Relaxed structures: P63/mmc Tc(10-11) on P63mc GaN(11-20)

4 cells of Tc(10-11) on 2 of GaN(11-20), with [1-210] along [1-100]; the film is strained by +4.2% and +0.8% in the plane and −2.2% along its normal. The learned potential PET-MAD placed the film on the substrate, for up to three pairs of terminations. DFT then relaxed up to 6 Å on each side of the interface, with the rest of the substrate held and the rest of the film rigid, and the same atoms of each slab alone.

The interface (Ga48N48Tc48), relaxed in r2SCAN+rVV10:
144
Lattice="0 5.512 0 -10.3655 0 0 0 0 43.2" pbc="T T F"
N -7.115 0.934 6.747
N -1.933 0.934 6.747
N -9.708 4.575 6.747
N -4.525 4.575 6.747
Ga -5.309 0.725 6.975
Ga -0.126 0.725 6.975
Ga -7.901 4.783 6.973
Ga -2.718 4.783 6.973
N -9.723 1.835 8.334
N -4.54 1.835 8.334
Ga -7.774 1.857 8.296
Ga -2.591 1.857 8.296
N -7.133 3.675 8.334
Ga -5.184 3.653 8.295
N -1.95 3.675 8.334
Ga -0.002 3.653 8.295
N -7.143 0.927 9.923
N -1.96 0.927 9.923
N -9.734 4.583 9.923
N -4.551 4.583 9.923
Ga -5.188 0.911 9.951
Ga -0.005 0.911 9.951
Ga -7.779 4.6 9.951
Ga -2.597 4.6 9.951
N -9.727 1.837 11.518
Ga -7.774 1.837 11.518
N -4.544 1.837 11.518
Ga -2.592 1.837 11.518
N -7.135 3.675 11.518
Ga -5.183 3.675 11.518
N -1.953 3.675 11.518
Ga 0 3.675 11.518
N -7.135 0.919 13.109
Ga -5.183 0.919 13.109
N -1.953 0.919 13.109
Ga 0 0.919 13.109
N -9.727 4.593 13.109
Ga -7.774 4.593 13.109
N -4.544 4.593 13.109
Ga -2.592 4.593 13.109
N -9.727 1.837 14.7
Ga -7.774 1.837 14.7
N -4.544 1.837 14.7
Ga -2.592 1.837 14.7
N -7.135 3.675 14.7
Ga -5.183 3.675 14.7
N -1.953 3.675 14.7
Ga 0 3.675 14.7
N -7.135 0.919 16.291
Ga -5.183 0.919 16.291
N -1.953 0.919 16.291
Ga 0 0.919 16.291
N -9.727 4.593 16.291
Ga -7.774 4.593 16.291
N -4.544 4.593 16.291
Ga -2.592 4.593 16.291
N -9.727 1.837 17.883
Ga -7.774 1.837 17.883
N -4.544 1.837 17.883
Ga -2.592 1.837 17.883
N -7.135 3.675 17.883
Ga -5.183 3.675 17.883
N -1.953 3.675 17.883
Ga 0 3.675 17.883
Ga -5.189 0.904 19.442
N -4.537 4.592 19.45
Ga -10.358 0.925 19.489
N -7.139 0.905 19.46
N -1.941 0.93 19.471
N -9.735 4.596 19.479
Ga -7.783 4.584 19.475
Ga -2.587 4.605 19.483
N -4.532 1.831 20.996
Ga -5.192 3.651 21.014
Ga -7.761 1.826 21.055
N -9.705 1.86 21.084
Ga -2.588 1.86 21.052
N -7.144 3.659 21.059
N -1.956 3.694 21.11
Ga -0.011 3.686 21.076
Ga -5.163 0.866 22.548
N -7.098 0.841 22.589
N -1.867 0.953 22.603
N -4.519 4.579 22.555
Ga -10.28 0.98 22.708
Ga -7.816 4.537 22.679
N -9.781 4.603 22.655
Ga -2.606 4.649 22.689
N -4.386 1.842 23.99
Ga -5.165 3.657 24.135
N -7.101 3.586 24.175
Ga -7.481 1.654 24.285
Ga -2.428 1.669 24.266
N -9.485 1.48 24.447
Ga -0.159 4.203 24.418
N -2.217 4.282 24.643
Tc -4.475 1.403 25.926
Tc -9.198 0.178 26.024
Tc -9.238 2.856 26.023
Tc -3.902 4.451 26.111
Tc -6.994 4.315 26.177
Tc -1.681 0.133 26.311
Tc -1.73 2.974 26.313
Tc -6.792 1.449 26.719
Tc -0.111 4.306 27.941
Tc -0.068 1.558 27.97
Tc -5.234 3.05 27.994
Tc -5.218 0.071 28.186
Tc -2.867 1.527 28.252
Tc -8.086 2.986 28.348
Tc -2.796 4.281 28.423
Tc -8.171 0.165 28.456
Tc -1.267 0.174 30.04
Tc -6.515 1.546 30.032
Tc -1.297 2.892 30.035
Tc -6.48 4.263 30.093
Tc -4.045 0.182 30.445
Tc -9.273 1.548 30.422
Tc -4.121 2.883 30.366
Tc -9.251 4.281 30.419
Tc -7.642 0.154 32.082
Tc -2.459 1.532 32.082
Tc -7.642 2.91 32.082
Tc -2.459 4.288 32.082
Tc -0.088 0.154 32.436
Tc -5.271 1.532 32.436
Tc -0.088 2.91 32.436
Tc -5.271 4.288 32.436
Tc -3.69 0.155 34.156
Tc -8.873 1.533 34.156
Tc -3.69 2.911 34.156
Tc -8.873 4.289 34.156
Tc -6.413 0.158 34.533
Tc -1.23 1.536 34.533
Tc -6.413 2.914 34.533
Tc -1.23 4.293 34.533
Tc -9.963 0.158 36.165
Tc -4.781 1.536 36.165
Tc -9.963 2.914 36.165
Tc -4.781 4.292 36.165
Tc -2.566 0.145 36.383
Tc -7.749 1.523 36.383
Tc -2.566 2.901 36.383
Tc -7.749 4.279 36.383

The strained slab of P63/mmc Tc(10-11) alone (Tc48), relaxed in r2SCAN+rVV10:
48
Lattice="0 5.512 0 -10.3655 0 0 0 0 24" pbc="T T F"
Tc -9.498 0.292 6.817
Tc -4.36 1.735 6.803
Tc -9.083 3.055 6.892
Tc -3.915 4.45 6.893
Tc -1.684 0.376 7.132
Tc -1.921 2.992 7.142
Tc -7.079 4.512 7.131
Tc -6.874 1.616 7.152
Tc -0.166 4.368 8.723
Tc -5.325 0.3 8.819
Tc -0.137 1.696 8.815
Tc -5.314 3.132 8.759
Tc -8.233 0.301 9.065
Tc -3.039 1.695 9.055
Tc -8.155 3.065 9.138
Tc -2.977 4.444 9.144
Tc -1.291 0.321 10.828
Tc -6.49 1.667 10.819
Tc -1.313 3.054 10.852
Tc -6.496 4.453 10.861
Tc -9.393 4.433 11.15
Tc -4.158 0.315 11.201
Tc -9.333 1.677 11.203
Tc -4.214 3.069 11.158
Tc -7.727 0.306 12.849
Tc -2.545 1.684 12.849
Tc -7.727 3.062 12.849
Tc -2.545 4.44 12.849
Tc -0.173 0.306 13.203
Tc -5.356 1.684 13.203
Tc -0.173 3.062 13.203
Tc -5.356 4.44 13.203
Tc -3.776 0.307 14.923
Tc -8.959 1.685 14.923
Tc -3.776 3.063 14.923
Tc -8.959 4.441 14.923
Tc -6.498 0.31 15.3
Tc -1.315 1.688 15.3
Tc -6.498 3.066 15.3
Tc -1.315 4.444 15.3
Tc -10.049 0.309 16.932
Tc -4.866 1.687 16.932
Tc -10.049 3.065 16.932
Tc -4.866 4.443 16.932
Tc -2.651 0.296 17.15
Tc -7.834 1.674 17.15
Tc -2.651 3.052 17.15
Tc -7.834 4.43 17.15
